Relaxed structures: Pm-3m VRh3(110) on Pnma CaSnO3(010)

3 cells of VRh3(110) on 2 of CaSnO3(010), with [1-10] along [001]; the film is strained by +3.4% and +0.5% in the plane and −0.7% along its normal. The learned potential PET-MAD placed the film on the substrate, for up to three pairs of terminations. DFT then relaxed up to 6 Å on each side of the interface, with the rest of the substrate held and the rest of the film rigid, and the same atoms of each slab alone.

The interface (20 Ca, 60 O, 45 Rh, 20 Sn and 15 V atoms), relaxed in r2SCAN+rVV10:
160
Lattice="5.5101 0 0 0 11.3655 0 0 0 44.8" pbc="T T F"
O 3.226 2.615 6.675
O 5.038 5.455 6.677
O 3.226 8.298 6.675
O 5.038 11.138 6.677
Ca 2.883 0.353 6.865
Ca 5.385 3.196 6.865
Ca 2.883 6.036 6.865
Ca 5.385 8.879 6.865
O 1.038 1.751 8.241
O 1.718 4.591 8.242
O 1.038 7.433 8.241
O 1.718 10.274 8.242
Sn 0.018 0.011 8.633
Sn 2.738 2.852 8.632
Sn 0.018 5.694 8.633
Sn 2.738 8.534 8.632
O 3.804 1.102 9.054
O 4.463 3.944 9.054
O 3.804 6.785 9.054
O 4.463 9.626 9.054
O 0.571 0.222 10.607
Ca 5.439 2.531 10.621
O 2.184 3.063 10.607
Ca 2.826 5.372 10.621
O 0.571 5.904 10.607
Ca 5.439 8.214 10.621
O 2.184 8.746 10.607
Ca 2.826 11.055 10.621
O 3.842 1.141 12.15
O 4.423 3.982 12.15
O 3.842 6.824 12.15
O 4.423 9.665 12.15
Sn 0 0 12.576
Sn 2.755 2.841 12.576
Sn 0 5.683 12.576
Sn 2.755 8.524 12.576
O 1.087 1.7 13.001
O 1.668 4.542 13.001
O 1.087 7.383 13.001
O 1.668 10.224 13.001
Ca 2.678 0.306 14.547
O 3.325 2.624 14.547
Ca 0.077 3.147 14.547
O 4.94 5.465 14.547
Ca 2.678 5.989 14.547
O 3.325 8.307 14.547
Ca 0.077 8.83 14.547
O 4.94 11.148 14.547
O 1.087 1.7 16.093
O 1.668 4.542 16.093
O 1.087 7.383 16.093
O 1.668 10.224 16.093
Sn 0 0 16.518
Sn 2.755 2.841 16.518
Sn 0 5.683 16.518
Sn 2.755 8.524 16.518
O 3.842 1.141 16.944
O 4.423 3.982 16.944
O 3.842 6.824 16.944
O 4.423 9.665 16.944
O 0.57 0.218 18.49
Ca 5.433 2.535 18.49
O 2.185 3.059 18.49
Ca 2.832 5.377 18.49
O 0.57 5.9 18.49
Ca 5.433 8.218 18.49
O 2.185 8.742 18.49
Ca 2.832 11.059 18.49
O 3.841 1.134 20.037
O 4.44 3.979 20.03
O 3.831 6.829 20.068
O 4.424 9.67 20.091
Sn 2.764 2.851 20.443
Sn 0 0.02 20.474
Sn 0.007 5.685 20.454
Sn 2.741 8.54 20.471
O 1.092 1.717 20.82
O 1.702 4.577 20.78
O 1.061 7.415 20.837
O 1.665 10.245 20.848
Ca 0.065 3.103 22.337
Ca 2.72 6.04 22.29
Ca 2.715 0.282 22.36
O 3.365 2.591 22.398
O 4.913 5.421 22.422
Ca 0.025 8.874 22.391
O 3.314 8.333 22.485
O 4.956 11.236 22.507
O 1.661 4.489 23.575
O 1.116 7.285 23.711
O 1.264 1.618 23.754
O 1.578 10.142 23.768
Sn 2.703 2.979 24.303
Sn 0.144 5.593 24.336
Sn 2.574 8.485 24.449
Sn 0.172 0.108 24.489
O 4.624 3.755 24.692
O 3.761 6.625 24.762
O 4.362 9.668 24.76
O 4.005 1.347 25.029
V 4.715 2.596 26.265
V 3.995 6.334 26.531
Rh 1.363 6.357 26.513
Rh 1.474 9.929 26.468
V 4.272 9.893 26.532
Rh 1.447 2.421 26.57
Rh 0.024 0.429 27.569
Rh 2.823 0.453 27.642
Rh 2.878 4.411 27.569
Rh 0.107 4.455 27.697
Rh 2.86 8.122 27.689
Rh 0.014 8.156 27.714
Rh 4.205 2.443 28.865
V 1.538 6.183 29.03
V 1.476 10.1 28.953
V 1.392 2.488 29.078
Rh 4.218 6.231 29.099
Rh 4.194 10.037 29.118
Rh 0.09 0.597 30.282
Rh 2.824 0.607 30.292
Rh 0.07 4.317 30.323
Rh 2.815 4.309 30.289
Rh 2.821 8.13 30.343
Rh 0.069 8.133 30.353
Rh 1.45 2.455 31.643
V 4.205 2.455 31.643
Rh 1.45 6.243 31.643
V 4.205 6.243 31.643
Rh 1.45 10.032 31.643
V 4.205 10.032 31.643
Rh 0.072 0.56 32.966
Rh 2.827 0.56 32.966
Rh 0.072 4.349 32.966
Rh 2.827 4.349 32.966
Rh 0.072 8.137 32.966
Rh 2.827 8.137 32.966
V 1.454 2.455 34.311
Rh 4.204 2.455 34.254
V 1.454 6.244 34.311
Rh 4.204 6.243 34.254
V 1.454 10.032 34.311
Rh 4.204 10.032 34.254
Rh 0.086 0.561 35.576
Rh 2.812 0.558 35.575
Rh 0.086 4.35 35.576
Rh 2.812 4.347 35.575
Rh 0.086 8.138 35.576
Rh 2.812 8.136 35.575
Rh 1.449 2.454 36.871
Rh 1.449 6.243 36.871
Rh 1.449 10.031 36.871
V 4.214 2.457 36.989
V 4.214 6.245 36.989
V 4.214 10.034 36.989
Rh 0.004 0.557 38.132
Rh 2.905 0.561 38.129
Rh 0.004 4.346 38.132
Rh 2.905 4.35 38.129
Rh 0.004 8.134 38.132
Rh 2.905 8.138 38.129

The strained slab of Pm-3m VRh3(110) alone (45 Rh and 15 V atoms), relaxed in r2SCAN+rVV10:
60
Lattice="5.5101 0 0 0 11.3655 0 0 0 25.6" pbc="T T F"
Rh 1.469 2.547 6.978
Rh 1.469 6.335 6.978
Rh 1.469 10.124 6.978
V 4.228 2.548 7.118
V 4.228 6.336 7.118
V 4.228 10.125 7.118
Rh 0.061 0.652 8.059
Rh 2.876 0.652 8.059
Rh 0.061 4.441 8.059
Rh 2.876 4.441 8.059
Rh 0.061 8.229 8.059
Rh 2.876 8.229 8.059
V 1.473 2.548 9.456
Rh 4.222 2.547 9.468
V 1.473 6.337 9.456
Rh 4.222 6.335 9.468
V 1.473 10.125 9.456
Rh 4.222 10.124 9.468
Rh 0.094 0.653 10.794
Rh 2.844 0.653 10.794
Rh 0.094 4.441 10.794
Rh 2.844 4.441 10.794
Rh 0.094 8.23 10.794
Rh 2.844 8.23 10.794
Rh 1.47 2.547 12.119
V 4.225 2.547 12.119
Rh 1.47 6.336 12.119
V 4.225 6.336 12.119
Rh 1.47 10.124 12.119
V 4.225 10.124 12.119
Rh 0.092 0.653 13.442
Rh 2.847 0.653 13.442
Rh 0.092 4.441 13.442
Rh 2.847 4.441 13.442
Rh 0.092 8.23 13.442
Rh 2.847 8.23 13.442
Rh 4.224 2.548 14.73
Rh 4.224 6.336 14.73
Rh 4.224 10.125 14.73
V 1.474 2.548 14.787
V 1.474 6.337 14.787
V 1.474 10.125 14.787
Rh 0.106 0.654 16.052
Rh 2.833 0.651 16.051
Rh 0.106 4.442 16.052
Rh 2.833 4.44 16.051
Rh 0.106 8.231 16.052
Rh 2.833 8.228 16.051
Rh 1.469 2.547 17.347
Rh 1.469 6.335 17.347
Rh 1.469 10.124 17.347
V 4.234 2.549 17.465
V 4.234 6.338 17.465
V 4.234 10.126 17.465
Rh 0.024 0.65 18.608
Rh 2.925 0.654 18.605
Rh 0.024 4.439 18.608
Rh 2.925 4.442 18.605
Rh 0.024 8.227 18.608
Rh 2.925 8.231 18.605

The interface (20 Ca, 60 O, 45 Rh, 20 Sn and 15 V atoms), relaxed in r2SCAN+rVV10:
160
Lattice="5.5101 0 0 0 11.3655 0 0 0 46.08" pbc="T T F"
O 3.226 2.615 7.082
O 5.038 5.455 7.084
O 3.226 8.298 7.082
O 5.038 11.138 7.084
Ca 2.883 0.353 7.272
Ca 5.385 3.196 7.272
Ca 2.883 6.036 7.272
Ca 5.385 8.879 7.272
O 1.038 1.751 8.648
O 1.718 4.591 8.649
O 1.038 7.433 8.648
O 1.718 10.274 8.649
Sn 0.018 0.011 9.04
Sn 2.738 2.852 9.039
Sn 0.018 5.694 9.04
Sn 2.738 8.534 9.039
O 3.804 1.102 9.461
O 4.463 3.944 9.461
O 3.804 6.785 9.461
O 4.463 9.626 9.461
O 0.571 0.222 11.014
Ca 5.439 2.531 11.028
O 2.184 3.063 11.014
Ca 2.826 5.372 11.028
O 0.571 5.904 11.014
Ca 5.439 8.214 11.028
O 2.184 8.746 11.014
Ca 2.826 11.055 11.028
O 3.842 1.141 12.557
O 4.423 3.982 12.557
O 3.842 6.824 12.557
O 4.423 9.665 12.557
Sn 0 0 12.983
Sn 2.755 2.841 12.983
Sn 0 5.683 12.983
Sn 2.755 8.524 12.983
O 1.087 1.7 13.408
O 1.668 4.542 13.408
O 1.087 7.383 13.408
O 1.668 10.224 13.408
Ca 2.678 0.306 14.954
O 3.325 2.624 14.954
Ca 0.077 3.147 14.954
O 4.94 5.465 14.954
Ca 2.678 5.989 14.954
O 3.325 8.307 14.954
Ca 0.077 8.83 14.954
O 4.94 11.148 14.954
O 1.087 1.7 16.5
O 1.668 4.542 16.5
O 1.087 7.383 16.5
O 1.668 10.224 16.5
Sn 0 0 16.925
Sn 2.755 2.841 16.925
Sn 0 5.683 16.925
Sn 2.755 8.524 16.925
O 3.842 1.141 17.351
O 4.423 3.982 17.351
O 3.842 6.824 17.351
O 4.423 9.665 17.351
O 0.57 0.218 18.897
Ca 5.433 2.535 18.897
O 2.185 3.059 18.897
Ca 2.832 5.377 18.897
O 0.57 5.9 18.897
Ca 5.433 8.218 18.897
O 2.185 8.742 18.897
Ca 2.832 11.059 18.897
O 3.811 1.137 20.448
O 4.426 9.648 20.434
O 4.422 3.999 20.48
O 3.845 6.819 20.519
Sn 5.497 0.01 20.854
Sn 2.726 2.85 20.858
Sn 0.02 5.692 20.89
Sn 2.761 8.545 20.885
O 1.025 1.747 21.176
O 1.682 4.581 21.244
O 1.103 7.396 21.248
O 1.669 10.232 21.206
Ca 2.692 0.269 22.709
Ca 5.479 3.173 22.724
Ca 2.774 6.036 22.724
Ca 0.052 8.83 22.721
O 3.274 2.672 22.811
O 4.92 11.063 22.787
O 3.322 8.34 22.944
O 5 5.476 22.958
O 1.016 1.615 23.982
O 1.85 4.56 24.183
O 1.111 7.377 24.183
O 1.525 10.163 24.16
O 3.619 0.928 24.712
Sn 0.039 0.062 24.768
Sn 2.519 2.654 24.763
Sn 0.287 5.649 24.934
Sn 2.605 8.623 24.949
O 4.86 3.731 25.27
O 4.353 9.691 25.39
O 3.879 6.796 25.515
Rh 3.044 4.851 26.099
Rh 0.201 8.295 26.174
Rh 4.009 1.067 26.693
V 4.99 3.068 26.979
Rh 1.825 2.728 27.363
Rh 1.424 6.385 27.384
V 4.28 6.54 27.447
V 4.453 10.014 27.374
Rh 1.676 10.208 27.407
Rh 3.047 8.307 28.577
Rh 0.248 0.761 28.677
Rh 0.265 4.532 28.709
Rh 3.012 4.651 28.691
Rh 0.291 8.365 28.736
Rh 2.817 0.747 28.853
V 1.569 2.634 30.027
Rh 4.349 2.654 30.018
Rh 4.392 6.454 30.04
Rh 4.339 10.241 30.014
V 1.549 10.271 29.974
V 1.669 6.398 30.053
Rh 0.254 0.762 31.311
Rh 2.986 4.561 31.324
Rh 2.979 8.336 31.305
Rh 3.011 0.764 31.375
Rh 0.22 4.566 31.355
Rh 0.211 8.343 31.363
Rh 1.602 2.659 32.654
V 4.357 2.659 32.654
Rh 1.602 6.447 32.654
V 4.357 6.447 32.654
Rh 1.602 10.236 32.654
V 4.357 10.236 32.654
Rh 2.987 0.764 33.944
Rh 2.987 4.553 33.944
Rh 2.987 8.341 33.944
Rh 0.231 0.764 33.976
Rh 0.231 4.552 33.976
Rh 0.231 8.341 33.976
Rh 4.361 2.659 35.246
Rh 4.361 6.447 35.246
Rh 4.361 10.236 35.246
V 1.582 2.659 35.332
V 1.582 6.448 35.332
V 1.582 10.236 35.332
Rh 2.92 0.761 36.544
Rh 2.92 4.55 36.544
Rh 2.92 8.338 36.544
Rh 0.225 0.762 36.67
Rh 0.225 4.551 36.67
Rh 0.225 8.339 36.67
V 4.369 2.663 37.743
V 4.369 6.451 37.743
V 4.369 10.239 37.743
Rh 1.682 2.656 37.869
Rh 1.682 6.445 37.869
Rh 1.682 10.233 37.869
Rh 3.736 0.77 38.992
Rh 3.736 4.558 38.992
Rh 3.736 8.347 38.992

The strained slab of Pm-3m VRh3(110) alone (45 Rh and 15 V atoms), relaxed in r2SCAN+rVV10:
60
Lattice="5.5101 0 0 0 11.3655 0 0 0 25.92" pbc="T T F"
Rh 3.754 4.658 6.633
Rh 5.083 8.469 6.606
Rh 4.176 0.81 6.651
Rh 1.599 2.721 7.739
Rh 1.544 6.479 7.751
Rh 1.663 10.229 7.751
V 4.278 2.746 7.883
V 4.405 6.525 7.874
V 4.269 10.187 7.873
Rh 0.212 0.782 8.949
Rh 0.143 4.595 8.933
Rh 3.025 8.322 8.943
Rh 2.899 0.815 9.016
Rh 2.846 4.609 9.068
Rh 0.324 8.38 9.084
V 1.597 2.682 10.256
Rh 4.361 2.688 10.334
V 1.548 6.479 10.3
V 1.574 10.311 10.276
Rh 4.313 10.278 10.338
Rh 4.338 6.477 10.353
Rh 0.216 0.785 11.636
Rh 2.963 0.815 11.644
Rh 0.219 4.59 11.643
Rh 2.945 8.368 11.629
Rh 2.984 4.573 11.665
Rh 0.178 8.388 11.687
Rh 1.578 2.694 12.968
V 4.333 2.694 12.968
Rh 1.578 6.482 12.968
V 4.333 6.482 12.968
Rh 1.578 10.271 12.968
V 4.333 10.271 12.968
Rh 0.206 0.799 14.29
Rh 2.962 0.8 14.259
Rh 0.206 4.587 14.29
Rh 2.962 4.588 14.259
Rh 0.206 8.376 14.29
Rh 2.962 8.377 14.259
V 1.557 2.695 15.646
Rh 4.336 2.694 15.56
V 1.557 6.483 15.646
Rh 4.336 6.482 15.56
V 1.557 10.272 15.646
Rh 4.336 10.271 15.56
Rh 2.895 0.796 16.858
Rh 2.895 4.585 16.858
Rh 2.895 8.373 16.858
Rh 0.2 0.798 16.984
Rh 0.2 4.586 16.984
Rh 0.2 8.375 16.984
V 4.344 2.698 18.057
V 4.344 6.486 18.057
V 4.344 10.275 18.057
Rh 1.657 2.692 18.183
Rh 1.657 6.48 18.183
Rh 1.657 10.269 18.183
Rh 3.711 0.805 19.307
Rh 3.711 4.593 19.307
Rh 3.711 8.382 19.307

The interface (20 Ca, 60 O, 45 Rh, 20 Sn and 15 V atoms), relaxed in r2SCAN+rVV10:
160
Lattice="5.5101 0 0 0 11.3655 0 0 0 44.8" pbc="T T F"
O 3.226 2.615 6.649
O 3.226 8.298 6.649
O 5.038 5.455 6.65
O 5.038 11.138 6.65
Ca 2.883 0.353 6.838
Ca 5.385 3.196 6.839
Ca 2.883 6.036 6.838
Ca 5.385 8.879 6.839
O 1.038 1.751 8.215
O 1.718 4.591 8.215
O 1.038 7.433 8.215
O 1.718 10.274 8.215
Sn 0.018 0.011 8.607
Sn 2.738 2.852 8.606
Sn 0.018 5.694 8.607
Sn 2.738 8.534 8.606
O 3.804 1.102 9.027
O 4.463 3.944 9.027
O 3.804 6.785 9.027
O 4.463 9.626 9.027
O 0.571 0.222 10.581
Ca 5.439 2.531 10.595
O 2.184 3.063 10.581
Ca 2.826 5.372 10.595
O 0.571 5.904 10.581
Ca 5.439 8.214 10.595
O 2.184 8.746 10.581
Ca 2.826 11.055 10.595
O 3.842 1.141 12.124
O 4.423 3.982 12.124
O 3.842 6.824 12.124
O 4.423 9.665 12.124
Sn 0 0 12.549
Sn 2.755 2.841 12.549
Sn 0 5.683 12.549
Sn 2.755 8.524 12.549
O 1.087 1.7 12.975
O 1.668 4.542 12.975
O 1.087 7.383 12.975
O 1.668 10.224 12.975
Ca 2.678 0.306 14.52
O 3.325 2.624 14.52
Ca 0.077 3.147 14.52
O 4.94 5.465 14.52
Ca 2.678 5.989 14.52
O 3.325 8.307 14.52
Ca 0.077 8.83 14.52
O 4.94 11.148 14.52
O 1.087 1.7 16.066
O 1.668 4.542 16.066
O 1.087 7.383 16.066
O 1.668 10.224 16.066
Sn 0 0 16.492
Sn 2.755 2.841 16.492
Sn 0 5.683 16.492
Sn 2.755 8.524 16.492
O 3.842 1.141 16.917
O 4.423 3.982 16.917
O 3.842 6.824 16.917
O 4.423 9.665 16.917
O 0.57 0.218 18.463
Ca 5.433 2.535 18.463
O 2.185 3.059 18.463
Ca 2.832 5.377 18.463
O 0.57 5.9 18.463
Ca 5.433 8.218 18.463
O 2.185 8.742 18.463
Ca 2.832 11.059 18.463
O 3.837 1.135 19.992
O 4.431 3.985 20.019
O 3.839 6.834 20.033
O 4.406 9.668 19.988
Sn 2.75 2.832 20.424
Sn 0.011 5.694 20.433
Sn 2.744 8.538 20.441
Sn 5.501 11.36 20.42
O 1.064 1.709 20.796
O 1.69 4.558 20.823
O 1.086 7.396 20.887
O 1.646 10.223 20.866
Ca 0.057 3.187 22.308
Ca 2.666 0.261 22.41
O 3.34 2.583 22.373
O 4.975 5.507 22.404
Ca 2.712 6.011 22.396
O 3.262 8.401 22.438
O 4.927 11.095 22.38
Ca 0.044 8.796 22.468
O 1.104 1.665 23.69
O 1.636 4.486 23.786
O 1.128 7.35 24.027
O 1.552 10.18 24.05
Sn 5.463 0.156 24.294
Sn 2.703 2.817 24.311
Sn 0.035 5.606 24.408
Sn 2.733 8.568 24.441
O 3.797 6.735 24.503
O 3.643 0.966 24.649
O 4.56 3.803 24.588
O 4.387 9.657 24.821
Rh 1.17 7.075 26.409
Rh 1.167 3.196 26.514
Rh 4.023 6.974 26.523
Rh 1.232 10.813 26.49
Rh 3.948 10.915 26.49
Rh 4.141 3.233 26.56
V 5.319 8.893 27.629
V 5.39 1.351 27.729
Rh 2.633 1.365 27.827
Rh 2.614 5.13 27.816
V 5.329 5.149 27.77
Rh 2.65 8.93 27.781
Rh 1.229 7.056 29.026
Rh 1.242 3.273 29.096
Rh 3.97 3.264 29.126
Rh 3.985 7.037 29.098
Rh 1.245 10.805 29.073
Rh 4.005 10.823 29.086
V 2.585 1.327 30.344
V 2.594 5.153 30.341
Rh 5.381 1.352 30.388
Rh 5.372 5.157 30.403
V 2.635 8.935 30.352
Rh 5.359 8.932 30.384
Rh 1.238 3.251 31.71
Rh 3.993 3.251 31.71
Rh 1.238 7.039 31.71
Rh 3.993 7.039 31.71
Rh 1.238 10.828 31.71
Rh 3.993 10.828 31.71
Rh 2.615 1.357 33.033
V 5.37 1.357 33.033
Rh 2.615 5.145 33.033
V 5.37 5.145 33.033
Rh 2.615 8.934 33.033
V 5.37 8.934 33.033
Rh 1.248 3.251 34.357
Rh 3.981 3.25 34.357
Rh 1.248 7.039 34.357
Rh 3.981 7.039 34.357
Rh 1.248 10.828 34.357
Rh 3.981 10.827 34.357
Rh 5.37 1.356 35.645
Rh 5.37 5.145 35.645
Rh 5.37 8.933 35.645
V 2.614 1.357 35.675
V 2.614 5.146 35.675
V 2.614 8.934 35.675
Rh 1.199 3.248 37.062
Rh 4.024 3.249 37.062
Rh 1.199 7.036 37.062
Rh 4.024 7.038 37.062
Rh 1.199 10.825 37.062
Rh 4.024 10.826 37.062
V 5.372 1.358 38.026
V 5.372 5.146 38.026
V 5.372 8.935 38.026
Rh 2.611 1.354 38.159
Rh 2.611 5.142 38.159
Rh 2.611 8.931 38.159

The strained slab of Pm-3m VRh3(110) alone (45 Rh and 15 V atoms), relaxed in r2SCAN+rVV10:
60
Lattice="5.5101 0 0 0 11.3655 0 0 0 25.6" pbc="T T F"
Rh 1.104 3.318 6.984
Rh 4.012 3.319 6.984
Rh 1.104 7.106 6.984
Rh 4.012 7.108 6.984
Rh 1.104 10.895 6.984
Rh 4.012 10.896 6.984
V 5.312 1.425 8.128
V 5.312 5.213 8.128
V 5.312 9.002 8.128
Rh 2.558 1.425 8.257
Rh 2.558 5.213 8.257
Rh 2.558 9.002 8.257
Rh 1.19 3.319 9.543
Rh 3.925 3.319 9.543
Rh 1.19 7.108 9.543
Rh 3.925 7.107 9.543
Rh 1.19 10.896 9.543
Rh 3.925 10.896 9.543
V 2.558 1.424 10.815
V 2.558 5.213 10.815
V 2.558 9.001 10.815
Rh 5.312 1.425 10.854
Rh 5.312 5.213 10.854
Rh 5.312 9.002 10.854
Rh 1.18 3.319 12.157
Rh 3.935 3.319 12.157
Rh 1.18 7.108 12.157
Rh 3.935 7.108 12.157
Rh 1.18 10.896 12.157
Rh 3.935 10.896 12.157
Rh 2.557 1.425 13.48
V 5.312 1.425 13.48
Rh 2.557 5.213 13.48
V 5.312 5.213 13.48
Rh 2.557 9.002 13.48
V 5.312 9.002 13.48
Rh 1.19 3.319 14.804
Rh 3.923 3.318 14.805
Rh 1.19 7.107 14.804
Rh 3.923 7.107 14.805
Rh 1.19 10.896 14.804
Rh 3.923 10.896 14.805
V 2.557 1.425 16.123
Rh 5.312 1.425 16.092
V 2.557 5.214 16.123
Rh 5.312 5.213 16.092
V 2.557 9.002 16.123
Rh 5.312 9.002 16.092
Rh 1.142 3.316 17.509
Rh 3.966 3.318 17.509
Rh 1.142 7.104 17.509
Rh 3.966 7.106 17.509
Rh 1.142 10.893 17.509
Rh 3.966 10.895 17.509
V 5.314 1.426 18.473
V 5.314 5.214 18.473
V 5.314 9.003 18.473
Rh 2.554 1.422 18.607
Rh 2.554 5.21 18.607
Rh 2.554 8.999 18.607
